Relaxed structures: amorphous Al65Si25Hf10 oxide

A learned potential made each cell by melting and quenching, and DFT then relaxed it at 0 K.

A cell of the glass, with its volume free (Al24Hf4O62Si9), relaxed in r2SCAN+rVV10:
99
Lattice="10.4403 0 0 0 10.4403 0 0 0 10.4403" pbc="T T T"
O 4.563 4.774 0.219
O 4.062 7.911 0.254
O 6.641 6.535 0.38
O 6.441 1.921 0.584
Al 4.907 3.08 0.599
O 7.821 4.223 0.792
Si 8.039 9.009 0.819
O 8.951 10.352 0.819
O 4.019 1.524 0.948
O 2.265 9.706 0.95
Al 2.23 0.985 1.185
O 1.524 6.132 1.177
Hf 4.809 6.461 1.233
O 0.484 1.474 1.36
O 6.604 9.492 1.435
Al 5.534 0.529 1.692
O 8.682 7.95 1.91
Hf 7.9 5.813 2.025
Si 9.576 0.84 2.06
Al 7.202 2.91 2.216
O 5.22 3.626 2.343
O 1.524 3.84 2.304
O 8.664 2.051 2.415
O 9.816 5.611 2.506
Si 0.99 5.362 2.572
O 6.183 6.883 2.739
O 3.738 5.753 2.776
O 4.691 9.697 2.763
O 2.47 1.102 2.981
O 6.181 1.431 3.112
Al 6.02 8.546 3.241
O 9.906 10.272 3.269
O 7.452 4.302 3.381
Si 4.425 4.51 3.496
Al 9.126 8.735 3.472
Al 1.889 2.698 3.565
Al 3.228 10.097 3.626
O 1.39 5.817 4.124
O 7.502 8.88 4.127
O 3.25 3.662 4.355
O 2.803 8.603 4.441
O 0.532 2.39 4.501
O 10.24 8.142 4.643
O 5.346 5.013 4.731
Al 5.719 1.2 4.776
O 4.056 0.521 5.016
Al 6.918 3.973 5.068
O 5.394 8.179 5.052
Al 0.35 6.608 5.32
O 5.662 2.7 5.635
Si 3.819 8.029 5.558
O 8.17 2.836 5.657
Al 2.861 4.697 5.845
O 9.592 5.464 5.854
Al 6.924 8.915 5.906
O 6.654 0.289 5.953
O 3.645 6.453 6.01
Hf 10.208 3.11 6.113
Hf 0.039 9.703 6.156
O 1.802 0.2 6.373
O 6.98 5.176 6.418
O 8.606 9.172 6.404
Si 3.383 0.152 6.491
O 1.446 4.123 6.547
Al 5.295 5.682 6.553
O 9.69 1.109 6.651
Al 7.866 1.396 6.848
O 0.999 7.553 6.756
O 3.837 9.067 6.831
O 4.197 4.262 7.09
Al 8.533 5.21 7.209
O 3.918 1.36 7.445
Al 5.166 2.706 7.37
O 6.9 8.036 7.581
O 9.317 3.806 7.919
O 6.788 2.436 8.071
Al 8.331 9.105 8.198
O 10.199 9.109 8.246
O 5.308 6.063 8.355
Si 0.835 7.878 8.358
O 7.831 0.312 8.463
O 8.151 5.737 8.846
Al 4.096 4.834 8.931
O 2.176 8.433 9.001
Al 6.805 6.899 9.061
O 4.493 2.938 9.196
O 2.447 5.262 9.189
Al 3.522 1.434 9.252
O 0.281 6.682 9.289
Al 7.52 1.636 9.546
O 3.995 10.227 9.473
Al 8.836 4.211 9.649
O 7.975 8.373 9.786
O 1.919 1.821 9.892
O 9.064 2.367 9.927
Si 1.197 5.596 10.109
O 0.176 4.288 10.247
Si 3.105 9.07 10.156
Al 0.33 2.495 10.34

A cell of the glass, with its volume free (Al24Hf4O62Si9), relaxed in r2SCAN+rVV10:
99
Lattice="10.5918 0 0 0 10.5918 0 0 0 10.5918" pbc="T T T"
O 0.044 0.09 0.031
Hf 3.714 8.611 -0.001
O 9.046 2.019 0.083
O 2.244 1.818 0.171
O 3.246 4.365 0.457
Al 4.769 0.725 0.727
Al 0.234 4.23 0.699
O 6.414 0.289 0.984
O 7.095 3.593 0.995
Si 6.765 9.327 0.982
Al 0.955 1.236 1.118
O 0.113 8.487 1.423
O 3.408 7.05 1.503
O 5.404 8.491 1.469
O 0.965 5.596 1.601
O 0.451 2.859 1.689
Al 2.752 5.431 1.684
O 3.661 10.58 1.864
O 7.935 8.974 2.02
O 5.899 5.687 2.077
Al 0.151 6.967 2.332
Si 6.474 4.208 2.356
Al 4.964 7.067 2.418
O 1.14 0.316 2.612
O 5.383 3.171 2.891
O 9.201 6.431 2.859
Al 0.305 9.428 2.939
O 3.176 4.765 3.226
Al 2.916 0.472 3.418
O 9.335 1.987 3.468
O 2.431 2.25 3.513
O 7.659 4.368 3.506
O 1.002 7.906 3.594
Si 7.941 9.253 3.601
Hf 0.463 2.776 3.796
Al 3.992 3.01 3.917
O 9.477 9.678 3.893
O 7.186 0.047 4.026
Si 8.818 5.357 3.974
O 4.57 7.031 4.218
O 7.134 8.078 4.345
O 4.378 1.216 4.397
O 10.314 4.631 4.368
Al 3.515 5.605 4.704
O 2.509 9.77 4.677
Al 5.824 0.521 5.04
Hf 8.796 1.125 5.156
Al 1.761 8.087 5.211
Al 5.699 7.963 5.289
O 4.104 4.068 5.442
O 2.077 6.264 5.378
O 0.37 1.71 5.489
O 8.604 6 5.467
O 5.131 9.582 5.709
O 6.917 1.495 5.979
Hf 0.099 5.822 6.209
Al 3.429 9.97 6.224
O 0.328 7.809 6.288
O 9.283 10.233 6.355
O 8.926 2.681 6.599
O 6.637 4.365 6.704
O 5.9 6.953 6.706
O 2.705 8.474 6.822
O 0.995 4.046 6.942
Al 0.048 2.525 7.02
Al 4.922 3.927 7.008
Al 7.62 5.814 7
O 3.356 0.629 7.339
Al 7.228 2.734 7.288
O 5.397 2.403 7.724
O 8.234 8.195 7.728
Si 9.158 9.515 7.736
O 9.263 5.549 7.762
O 4.234 5.323 7.921
Al 1.373 8.077 7.912
O 1.186 6.284 8.129
Si 5.293 6.548 8.209
Al 2.019 4.62 8.313
O 0.022 9.154 8.457
Al 4.303 1.295 8.587
O 0.089 1.776 8.568
O 3.015 3.191 8.678
O 6.832 6.193 8.775
O 8.632 0.046 8.85
O 7.617 3.206 8.936
Al 10.194 5.693 9.239
O 4.563 7.582 9.177
Al 7.966 7.501 9.318
Si 9.703 1.021 9.577
O 0.9 4.517 9.708
O 1.881 8.381 9.79
O 4.314 10.374 9.808
O 9.653 7.249 9.942
O 7.142 8.674 10.188
O 4.663 2.184 10.297
Si 3.23 2.98 10.291
Al 0.172 8.807 10.28
Si 8.14 3.364 10.405
O 9.234 4.635 10.571

A cell of the glass, with its volume free (Al24Hf3O62Si10), relaxed in r2SCAN+rVV10:
99
Lattice="10.5083 0 0 0 10.5083 0 0 0 10.5083" pbc="T T T"
O 8.85 5.025 0.164
O 2.656 5.76 0.28
Al 8.646 8.715 0.263
Al 3.133 10.063 0.26
O 4.523 9.108 0.58
O 6.982 9.21 0.563
Si 7.951 3.738 0.768
O 0.729 4.013 1.001
O 4.262 3.603 1.067
O 5.347 6.609 1.116
O 9.007 2.581 1.235
Al 0.446 10.447 1.162
Si 1.442 5.421 1.26
O 8.171 7.244 1.26
Si 3.698 2.153 1.402
O 0.254 6.578 1.35
Si 9.241 6.054 1.487
O 9.596 9.435 1.548
O 2.004 9.723 1.625
Al 5.174 4.9 1.702
O 6.882 4.359 1.765
Al 6.484 7.783 1.811
O 4.771 1.139 2.066
O 2.37 2.21 2.34
O 10.505 0.908 2.523
Hf 0.484 2.802 2.546
O 9.001 5.173 2.809
O 1.988 5.296 2.818
O 6.158 9.197 2.966
Al 5.139 0.123 3.378
Al 2.131 9.319 3.428
Al 9.506 10.095 3.396
O 5.281 4.868 3.47
O 6.844 6.882 3.471
Al 7.311 4.928 3.601
O 2.425 7.661 3.858
O 8.562 8.746 4.063
O 3.626 10.027 4.148
O 7.414 3.217 4.208
Si 2.022 6.161 4.184
Si 7.021 8.375 4.182
O 8.586 0.805 4.288
O 0.612 9.779 4.288
O 0.246 3.419 4.361
O 5.872 1.151 4.65
Si 7.437 1.749 4.8
Al 4.58 4.622 5.007
O 0.566 6.184 5.022
O 2.95 5.318 5.244
Al 10.037 4.677 5.276
O 8.315 5.251 5.308
O 6.081 8.75 5.406
O 4.064 3.068 5.693
Al 3.772 9.701 5.898
O 5.813 5.092 6.113
Al 0.461 9.862 6.072
Al 5.305 1.895 6.381
O 7.315 1.668 6.508
O 10.058 8.472 6.548
O 2.106 9.458 6.505
Si 7.289 5.452 6.594
Al 0.418 6.975 6.633
O 4.279 0.568 6.832
Hf 2.383 3.639 6.835
O 0.395 4.187 6.839
O 4.319 8.43 6.998
O 7.222 6.992 7.113
O 10.179 0.565 7.163
Al 6.099 8.414 7.173
O 9.527 6.24 7.372
O 7.631 9.388 7.351
Al 8.288 0.474 7.57
O 1.752 7.076 7.714
Al 8.725 7.961 7.677
O 7.667 4.404 7.805
O 2.206 1.95 7.949
Al 2.85 8.477 7.991
O 5.108 2.571 8.08
O 2.951 4.778 8.228
Al 0.627 1.36 8.504
Al 3.926 1.088 8.614
Hf 9.712 4.688 8.642
Al 6.228 3.728 8.794
O 9.984 2.706 8.882
Si 2.299 6.015 9.105
O 5.908 8.108 9.072
O 2.721 9.908 9.058
O 5.414 0.218 9.195
O 3.477 7.223 9.198
O 8.301 0.508 9.296
O 9.227 8.108 9.316
O 0.735 5.571 9.358
O 5.609 5.157 9.466
Al 5.037 6.707 9.841
O 7.372 2.986 9.973
Al 9.088 1.753 10.127
Si 5.736 9.448 10.05
O 0.298 0.804 10.186
O 3.33 1.342 10.488
